Relaxed structures from a DFT study of interstitial N in In2O3 (Ia-3)

They can include metastable forms, forms that only their symmetry keeps from distorting, and reference structures, such as a clean host or a free molecule. Many lattices were held, and may come from another functional. Learned potentials proposed many of the starting structures, and made any amorphous part.

A supercell with the defect (32 In, 1 N and 48 O atoms, net moment 1 μB), relaxed in r2SCAN:
81
Lattice="0 10.157 0 0 0 -10.157 -10.157 0 0" pbc="T T T"
In -7.605 2.897 -10.153
In -10.133 0.062 -10.085
In -7.389 7.848 -9.914
O -6.501 1.344 -9.178
O -3.63 3.73 -9.183
O -1.414 8.817 -9.178
O -8.685 6.364 -9.096
O -0.969 1.433 -8.807
O -9.19 3.635 -8.828
O -4.098 6.504 -8.813
O -3.727 0.977 -8.737
O -6.399 4.103 -8.721
O -1.324 6.051 -8.749
O -5.928 8.788 -8.744
O -8.753 9.157 -8.735
In -5.067 2.538 -7.955
In -10.141 7.608 -7.959
In -7.256 0.02 -7.593
In -7.954 5.036 -7.586
In -2.873 5.085 -7.626
In -2.198 10.149 -7.621
In -0.001 2.542 -7.278
In -5.051 7.601 -7.233
O -8.816 0.968 -6.509
O -1.346 4.104 -6.519
O -6.419 6.042 -6.493
O -3.742 9.202 -6.499
O -6.041 1.435 -6.403
O -4.111 3.661 -6.419
O -9.201 6.499 -6.4
O -0.96 8.73 -6.437
O -1.428 1.346 -6.06
O -8.736 3.717 -6.047
O -3.661 6.41 -6.042
O -6.502 8.811 -6.037
In -5.084 0 -5.067
In -0.003 0.008 -5.092
In -7.618 2.197 -5.07
In -2.548 2.877 -5.086
In -0.012 5.05 -5.099
In -5.088 5.074 -5.067
In -7.628 7.268 -5.077
In -2.573 7.978 -5.107
O -1.499 6.375 -4.18
O -3.665 1.344 -4.114
O -6.519 3.747 -4.105
O -8.732 8.821 -4.117
O -1.414 9.217 -3.756
O -9.192 1.43 -3.743
O -0.979 3.64 -3.744
O -3.749 4.105 -3.657
O -8.843 6.012 -3.701
O -6.066 6.507 -3.719
O -4.142 8.732 -3.728
O -6.42 0.971 -3.648
In -0.118 7.554 -3.061
In -5.087 2.547 -2.888
In -7.955 0.019 -2.551
In -2.879 0.006 -2.544
In -7.29 5.113 -2.523
In -2.211 5.05 -2.534
In 0.001 2.544 -2.192
In -5.089 7.625 -2.18
N -9.596 8.835 -1.494
O -1.345 0.984 -1.428
O -4.11 1.44 -1.351
O -8.81 4.126 -1.425
O -3.735 6.047 -1.434
O -1.012 6.468 -1.391
O -6.466 9.193 -1.372
O -6.048 3.649 -1.344
O -8.817 7.754 -1.262
O -8.706 1.36 -0.977
O -1.409 3.735 -0.959
O -3.66 8.828 -0.968
O -6.419 6.382 -0.925
In -5.073 0.038 -0.019
In -2.53 2.196 -0.012
In -5.031 5.042 -0.006
In -10.133 5.11 -0.02
In -2.525 7.279 -0.019

A supercell with the defect (32 In, 1 N and 48 O atoms, net moment 1 μB), relaxed in HSE06:
81
Lattice="0 10.157 0 0 0 -10.157 -10.157 0 0" pbc="T T T"
In -7.603 2.892 -10.153
In -10.139 0.061 -10.087
In -7.389 7.847 -9.915
O -6.497 1.34 -9.172
O -3.629 3.732 -9.178
O -1.418 8.815 -9.168
O -8.681 6.362 -9.094
O -0.974 1.431 -8.81
O -9.18 3.632 -8.828
O -1.319 6.054 -8.752
O -4.089 6.501 -8.811
O -3.726 0.984 -8.738
O -6.396 4.094 -8.719
O -5.933 8.783 -8.745
O -8.754 9.156 -8.735
In -5.065 2.537 -7.952
In -10.139 7.608 -7.958
In -7.259 0.02 -7.593
In -7.949 5.037 -7.587
In -2.869 5.084 -7.626
In -2.201 10.147 -7.621
In -0.001 2.54 -7.281
In -5.05 7.6 -7.234
O -8.818 0.974 -6.507
O -1.343 4.098 -6.52
O -6.417 6.047 -6.489
O -3.744 9.197 -6.496
O -6.047 1.434 -6.403
O -4.104 3.662 -6.417
O -9.193 6.497 -6.401
O -0.963 8.731 -6.437
O -1.428 1.345 -6.067
O -8.736 3.719 -6.055
O -3.662 6.409 -6.047
O -6.502 8.812 -6.041
In -5.086 0 -5.066
In -0.004 0.007 -5.093
In -7.619 2.202 -5.07
In -2.548 2.874 -5.086
In -0.011 5.05 -5.101
In -5.088 5.073 -5.066
In -7.629 7.27 -5.075
In -2.575 7.978 -5.109
O -1.494 6.378 -4.178
O -3.668 1.345 -4.108
O -6.518 3.747 -4.098
O -8.733 8.823 -4.108
O -1.418 9.213 -3.763
O -9.187 1.43 -3.746
O -0.985 3.641 -3.747
O -3.749 4.1 -3.657
O -8.845 6.017 -3.703
O -6.072 6.504 -3.717
O -4.142 8.734 -3.729
O -6.419 0.979 -3.649
In -0.12 7.555 -3.059
In -5.087 2.549 -2.884
In -7.949 0.024 -2.554
In -2.878 0.007 -2.546
In -7.292 5.111 -2.522
In -2.211 5.05 -2.535
In 0 2.543 -2.196
In -5.088 7.624 -2.181
N -9.612 8.832 -1.489
O -1.349 0.994 -1.431
O -8.81 4.119 -1.424
O -3.733 6.051 -1.431
O -1.013 6.459 -1.391
O -6.465 9.19 -1.37
O -4.107 1.439 -1.348
O -6.052 3.651 -1.34
O -8.827 7.781 -1.251
O -8.705 1.355 -0.984
O -1.407 3.733 -0.967
O -3.659 8.827 -0.976
O -6.414 6.384 -0.926
In -5.071 0.036 -0.018
In -2.531 2.199 -0.013
In -5.031 5.044 -0.003
In -10.133 5.104 -0.018
In -2.522 7.279 -0.02

A supercell with the defect (32 In, 1 N and 48 O atoms, net moment 1 μB), relaxed in PBEsol:
81
Lattice="0 10.157 0 0 0 -10.157 -10.157 0 0" pbc="T T T"
In -7.605 2.899 -10.151
In -10.129 0.051 -10.101
In -7.372 7.85 -9.897
O -6.496 1.345 -9.177
O -3.627 3.729 -9.181
O -1.406 8.813 -9.184
O -8.679 6.364 -9.089
O -0.966 1.424 -8.812
O -9.187 3.639 -8.827
O -1.322 6.055 -8.753
O -4.094 6.504 -8.812
O -3.723 0.981 -8.742
O -6.397 4.1 -8.72
O -5.916 8.8 -8.738
O -8.751 9.159 -8.736
In -5.064 2.538 -7.956
In -10.137 7.608 -7.96
In -7.256 0.024 -7.592
In -7.953 5.034 -7.582
In -2.872 5.087 -7.627
In -2.195 10.147 -7.628
In -0.003 2.541 -7.282
In -5.05 7.6 -7.23
O -8.816 0.975 -6.508
O -1.347 4.1 -6.52
O -6.42 6.045 -6.488
O -3.743 9.204 -6.499
O -6.044 1.436 -6.402
O -4.11 3.666 -6.42
O -9.2 6.495 -6.399
O -0.963 8.732 -6.441
O -1.43 1.347 -6.068
O -8.74 3.716 -6.047
O -3.663 6.409 -6.043
O -6.502 8.811 -6.04
In -5.088 0.001 -5.067
In -0.005 0.011 -5.098
In -7.622 2.197 -5.066
In -2.551 2.877 -5.089
In -0.014 5.05 -5.098
In -5.091 5.074 -5.065
In -7.632 7.269 -5.076
In -2.577 7.983 -5.111
O -1.506 6.375 -4.185
O -3.671 1.347 -4.112
O -6.522 3.748 -4.099
O -8.737 8.824 -4.122
O -1.418 9.224 -3.762
O -9.194 1.429 -3.743
O -0.985 3.641 -3.745
O -3.751 4.103 -3.66
O -8.849 6.021 -3.697
O -6.072 6.507 -3.717
O -4.144 8.734 -3.729
O -6.424 0.972 -3.645
In -0.132 7.56 -3.067
In -5.091 2.55 -2.888
In -7.959 0.017 -2.548
In -2.883 0.009 -2.546
In -2.211 5.048 -2.535
In -7.292 5.116 -2.52
In -10.156 2.545 -2.192
In -5.09 7.626 -2.178
N -9.559 8.809 -1.507
O -1.342 0.981 -1.43
O -4.105 1.443 -1.353
O -8.81 4.125 -1.422
O -3.735 6.05 -1.434
O -1.015 6.463 -1.394
O -6.468 9.185 -1.365
O -6.052 3.653 -1.343
O -8.831 7.72 -1.212
O -8.708 1.362 -0.977
O -1.404 3.734 -0.963
O -3.66 8.829 -0.973
O -6.416 6.383 -0.923
In -5.071 0.043 -0.024
In -2.524 2.195 -0.012
In -5.028 5.041 -0.006
In -10.129 5.114 -0.021
In -2.525 7.277 -0.022

A supercell with the defect (32 In, 1 N and 48 O atoms, net moment 1 μB), relaxed in RPBE:
81
Lattice="0 10.157 0 0 0 -10.157 -10.157 0 0" pbc="T T T"
In -7.604 2.903 -10.151
In -10.121 0.053 -10.093
In -7.37 7.854 -9.893
O -6.509 1.344 -9.179
O -3.613 3.735 -9.182
O -1.415 8.82 -9.187
O -8.671 6.36 -9.095
O -0.962 1.435 -8.815
O -9.193 3.63 -8.834
O -4.1 6.517 -8.82
O -3.728 0.979 -8.731
O -6.39 4.107 -8.71
O -1.318 6.051 -8.744
O -5.903 8.802 -8.74
O -8.751 9.16 -8.726
In -5.063 2.538 -7.955
In -10.138 7.607 -7.962
In -7.252 0.026 -7.59
In -7.954 5.03 -7.581
In -2.874 5.09 -7.627
In -2.196 10.145 -7.627
In -0.003 2.542 -7.28
In -5.051 7.598 -7.228
O -8.822 0.969 -6.52
O -1.343 4.103 -6.531
O -6.416 6.04 -6.5
O -3.75 9.21 -6.508
O -6.038 1.449 -6.393
O -4.115 3.658 -6.413
O -9.206 6.502 -6.396
O -0.96 8.718 -6.434
O -1.441 1.34 -6.064
O -8.731 3.717 -6.041
O -3.655 6.403 -6.039
O -6.513 8.815 -6.034
In -0.004 0.011 -5.099
In -7.622 2.193 -5.063
In -2.553 2.877 -5.089
In -0.016 5.046 -5.099
In -5.093 5.075 -5.063
In -7.633 7.265 -5.078
In -2.579 7.984 -5.111
In -5.088 10.156 -5.065
O -1.521 6.364 -4.192
O -3.661 1.34 -4.115
O -6.536 3.754 -4.101
O -8.728 8.827 -4.127
O -1.413 9.226 -3.753
O -9.198 1.435 -3.747
O -0.981 3.626 -3.75
O -8.854 6.01 -3.692
O -6.067 6.519 -3.723
O -4.147 8.723 -3.732
O -6.419 0.964 -3.631
O -3.757 4.106 -3.649
In -0.133 7.558 -3.076
In -5.093 2.549 -2.891
In -7.963 0.008 -2.546
In -2.881 0.01 -2.544
In -2.21 5.046 -2.535
In -7.291 5.12 -2.518
In -10.154 2.543 -2.19
In -5.091 7.628 -2.174
N -9.575 8.808 -1.502
O -1.333 0.975 -1.436
O -8.816 4.126 -1.434
O -3.74 6.048 -1.446
O -1.013 6.475 -1.394
O -6.464 9.19 -1.369
O -4.105 1.459 -1.348
O -6.047 3.643 -1.338
O -8.817 7.713 -1.241
O -8.694 1.354 -0.973
O -1.413 3.74 -0.957
O -3.65 8.838 -0.967
O -6.423 6.376 -0.917
In -5.072 0.051 -0.027
In -2.521 2.194 -0.011
In -5.024 5.038 -0.007
In -10.129 5.117 -0.024
In -2.525 7.279 -0.023
